Relaxed structures: Fm-3m RbCl(100) on Pn-3m SiC2N4(100)

2 cells of RbCl(100) on 1 of SiC2N4(100), with [010] along [010]; the film is strained by +1.3% and +1.3% in the plane and −0.1% along its normal. The learned potential PET-MAD placed the film on the substrate, for up to three pairs of terminations. DFT then relaxed up to 6 Å on each side of the interface, with the rest of the substrate held and the rest of the film rigid, and the same atoms of each slab alone.

The interface (12 C, 12 Cl, 24 N, 12 Rb and 6 Si atoms), relaxed in r2SCAN+rVV10:
66
Lattice="6.6394 0 0 0 6.6394 0 0 0 50.4" pbc="T T F"
N 6.25 0.354 6.684
C 5.962 1.147 7.495
N 5.722 2.094 8.364
Si 4.474 2.384 9.314
N 3.151 1.415 9.545
C 2.099 1.264 10.137
N 4.364 3.817 10.173
C 5.108 4.778 10.318
N 5.747 5.762 10.502
N 1.057 1.089 10.693
Si 0.055 0.045 11.574
N 5.674 0.966 12.503
N 0.966 5.674 12.503
C 4.98 1.66 13.197
C 1.66 4.98 13.197
N 4.286 2.354 13.891
N 2.354 4.286 13.891
Si 3.32 3.32 14.857
N 2.354 2.354 15.823
N 4.286 4.286 15.823
C 1.66 1.66 16.517
C 4.98 4.98 16.517
N 0.966 0.966 17.211
N 5.674 5.674 17.211
Si 0 0 18.176
N 5.674 0.966 19.142
N 0.966 5.674 19.142
C 4.98 1.66 19.836
C 1.66 4.98 19.836
N 4.286 2.354 20.53
N 2.354 4.286 20.53
Si 3.54 3.538 21.447
N 4.683 4.682 21.924
C 5.244 5.547 22.536
N 2.839 2.78 22.783
N 5.835 6.474 23.061
C 2.032 2.104 23.355
N 1.23 1.474 24.015
Si 0.383 0.031 24.24
N 1.258 5.296 24.546
C 2.523 5.188 24.721
N 3.676 5.069 24.939
Cl 6.004 0.465 26.088
Rb 5.845 3.713 26.303
Rb 2.655 0.105 27.268
Cl 2.33 3.301 27.529
Cl 2.697 0.304 30.553
Rb 6.013 0.426 30.618
Rb 2.624 3.637 30.599
Cl 5.93 3.75 30.561
Rb 2.665 0.389 33.844
Cl 5.984 0.389 33.844
Cl 2.665 3.709 33.844
Rb 5.984 3.709 33.844
Cl 2.665 0.389 37.119
Rb 5.984 0.389 37.119
Rb 2.665 3.709 37.119
Cl 5.984 3.709 37.119
Rb 2.677 0.398 40.398
Cl 5.979 0.388 40.403
Cl 2.66 3.708 40.403
Rb 5.996 3.718 40.398
Cl 2.665 0.388 43.659
Rb 5.985 0.39 43.655
Rb 2.666 3.709 43.655
Cl 5.985 3.707 43.659

The strained slab of Fm-3m RbCl(100) alone (12 Cl and 12 Rb atoms), relaxed in r2SCAN+rVV10:
24
Lattice="6.6394 0 0 0 6.6394 0 0 0 30.24" pbc="T T F"
Cl 6.022 0.434 6.944
Rb 2.706 0.427 6.958
Cl 2.695 3.753 6.95
Rb 6.019 3.753 6.957
Cl 2.702 0.428 10.193
Rb 6.026 0.426 10.194
Rb 2.699 3.744 10.199
Cl 6.021 3.745 10.199
Rb 2.705 0.425 13.481
Cl 6.024 0.425 13.481
Cl 2.705 3.744 13.481
Rb 6.024 3.744 13.481
Cl 2.705 0.425 16.757
Rb 6.024 0.425 16.757
Rb 2.705 3.744 16.757
Cl 6.024 3.744 16.757
Rb 2.717 0.434 20.036
Cl 6.019 0.424 20.041
Cl 2.7 3.744 20.041
Rb 6.036 3.753 20.036
Cl 2.705 0.423 23.296
Rb 6.025 0.425 23.293
Rb 2.706 3.745 23.293
Cl 6.025 3.743 23.296
